Relaxed structures: P6/mmm VB2(10-11) on P63/mmc Ti2GaC(0001)

4 cells of VB2(10-11) on 6 of Ti2GaC(0001), with [1-210] along [11-20]; the film is strained by +2.6% and +0.4% in the plane and −0.3% along its normal. The learned potential PET-MAD placed the film on the substrate, for up to three pairs of terminations. DFT then relaxed up to 6 Å on each side of the interface, with the rest of the substrate held and the rest of the film rigid, and the same atoms of each slab alone.

The interface (48 B, 12 C, 12 Ga, 24 Ti and 24 V atoms), relaxed in r2SCAN+rVV10:
120
Lattice="3.0644 0 0 0 15.923 0 0 0 38.4" pbc="T T F"
Ga 0.001 1.769 7.553
Ga 1.534 4.423 7.553
Ga 0.001 7.076 7.553
Ga 1.534 9.73 7.553
Ga 0.001 12.384 7.553
Ga 1.534 15.038 7.553
Ti 1.53 0.885 9.679
Ti 3.062 3.539 9.679
Ti 1.53 6.193 9.679
Ti 3.062 8.846 9.679
Ti 1.53 11.5 9.679
Ti 3.062 14.154 9.679
C 3.062 -0.001 10.836
C 1.53 2.653 10.836
C 3.062 5.307 10.836
C 1.53 7.961 10.836
C 3.062 10.615 10.836
C 1.53 13.268 10.836
Ti 3.062 1.769 11.976
Ti 1.53 4.423 11.976
Ti 3.062 7.077 11.976
Ti 1.53 9.731 11.976
Ti 3.062 12.385 11.976
Ti 1.53 15.039 11.976
Ga 1.532 0.885 14.135
Ga 0 3.538 14.135
Ga 1.532 6.192 14.135
Ga 0 8.846 14.135
Ga 1.532 11.5 14.135
Ga 0 14.154 14.135
Ti 0 1.764 16.236
Ti 1.532 4.449 16.332
Ti 0 12.389 16.267
Ti 1.532 15.05 16.259
Ti 0 7.085 16.433
Ti 1.532 9.699 16.384
C 1.532 2.639 17.332
C 0 0.006 17.388
C 0 10.64 17.446
C 1.532 13.299 17.4
C 0 5.268 17.512
C 1.532 7.954 17.577
Ti 1.532 0.909 18.516
Ti 0 3.389 18.569
Ti 1.532 11.592 18.563
Ti 0 14.165 18.566
Ti 1.532 6.128 18.746
Ti 0 8.932 18.777
B 1.533 2.466 20.38
B 1.533 10.198 20.442
B 0.001 6.448 20.532
B 0.001 14.316 20.735
B 0.001 1.792 20.806
V 0.001 11.954 20.932
B 1.533 13.622 20.853
V 0.001 4.171 20.992
V 1.533 15.906 20.959
B 1.533 5.839 21.145
V 1.533 8.045 21.078
B 0.001 9.7 21.131
B 0.001 0.708 22.412
B 1.533 12.591 22.434
B 1.533 4.692 22.501
B 0.001 8.645 22.541
V 1.533 2.418 22.741
V 0.001 6.4 22.843
V 1.533 10.356 22.822
V 0.001 14.325 22.86
B 1.533 0.129 23.092
B 0.001 4.112 23.13
B 0.001 12.06 23.115
B 1.533 8.096 23.194
B 0.001 2.96 24.417
B 0.001 10.936 24.438
B 1.533 14.922 24.425
B 1.533 6.948 24.465
V 0.001 0.715 24.752
V 1.533 4.678 24.773
V 0.001 8.673 24.794
V 1.533 12.649 24.758
B 1.533 2.415 25.082
B 0.001 6.395 25.082
B 1.533 10.376 25.082
B 0.001 14.357 25.082
B 1.532 1.282 26.389
B 0 5.263 26.389
B 1.532 9.243 26.389
B 0 13.224 26.389
V 0.001 2.993 26.713
V 1.533 6.974 26.713
V 0.001 10.955 26.713
V 1.533 14.936 26.713
B 0 0.734 27.03
B 1.532 4.715 27.03
B 0 8.696 27.03
B 1.532 12.677 27.03
B 1.531 3.593 28.342
B 3.064 7.574 28.342
B 1.531 11.554 28.342
B 3.064 15.535 28.342
V 1.532 1.322 28.627
V 0 5.303 28.627
V 1.532 9.283 28.627
V 0 13.264 28.627
B 3.063 3.034 28.999
B 1.531 7.015 28.999
B 3.063 10.996 28.999
B 1.531 14.977 28.999
B 3.063 1.961 30.495
V 1.531 3.678 30.494
B 1.53 5.942 30.495
V 3.063 7.659 30.494
B 3.063 9.923 30.495
V 1.531 11.64 30.494
B 1.53 13.903 30.495
V 3.063 15.621 30.494
B 1.532 1.333 30.895
B 3.064 5.314 30.895
B 1.532 9.295 30.895
B 3.064 13.275 30.895

The strained slab of P6/mmm VB2(10-11) alone (48 B and 24 V atoms), relaxed in r2SCAN+rVV10:
72
Lattice="3.0644 0 0 0 15.923 0 0 0 24" pbc="T T F"
B 1.535 2.396 6.842
B 0.003 6.377 6.842
B 1.535 10.358 6.842
B 0.003 14.338 6.842
V 1.535 0.077 7.24
B 0.003 1.786 7.198
V 0.003 4.058 7.24
B 1.535 5.767 7.198
V 1.535 8.038 7.24
B 0.003 9.747 7.198
V 0.003 12.019 7.24
B 1.535 13.728 7.198
B 0.003 0.716 8.719
B 1.535 4.697 8.719
B 0.003 8.677 8.719
B 1.535 12.658 8.719
V 1.535 2.424 9.105
V 0.003 6.405 9.105
V 1.535 10.386 9.105
V 0.003 14.366 9.105
B 1.535 0.149 9.395
B 0.003 4.13 9.395
B 1.535 8.11 9.395
B 0.003 12.091 9.395
B 0.003 2.995 10.7
B 1.535 6.976 10.7
B 0.003 10.957 10.7
B 1.535 14.938 10.7
V 0.003 0.727 11.032
V 1.535 4.708 11.032
V 0.003 8.689 11.032
V 1.535 12.669 11.032
B 1.535 2.437 11.343
B 0.003 6.418 11.343
B 1.535 10.399 11.343
B 0.003 14.38 11.343
B 1.534 1.304 12.65
B 0.002 5.285 12.65
B 1.534 9.266 12.65
B 0.002 13.247 12.65
V 0.003 3.016 12.974
V 1.535 6.997 12.974
V 0.003 10.978 12.974
V 1.535 14.958 12.974
B 0.002 0.757 13.291
B 1.534 4.738 13.291
B 0.002 8.719 13.291
B 1.534 12.699 13.291
B 1.533 3.615 14.603
B 0.001 7.596 14.603
B 1.533 11.577 14.603
B 0.001 15.558 14.603
V 1.534 1.345 14.888
V 0.002 5.325 14.888
V 1.534 9.306 14.888
V 0.002 13.287 14.888
B 0.001 3.057 15.26
B 1.533 7.038 15.26
B 0.001 11.019 15.26
B 1.533 15 15.26
B 0 1.984 16.756
V 1.533 3.701 16.755
B 1.533 5.965 16.756
V 0 7.682 16.755
B 0 9.945 16.756
V 1.533 11.663 16.755
B 1.533 13.926 16.756
V 0 15.643 16.755
B 1.534 1.356 17.157
B 0.001 5.337 17.157
B 1.534 9.317 17.157
B 0.001 13.298 17.157
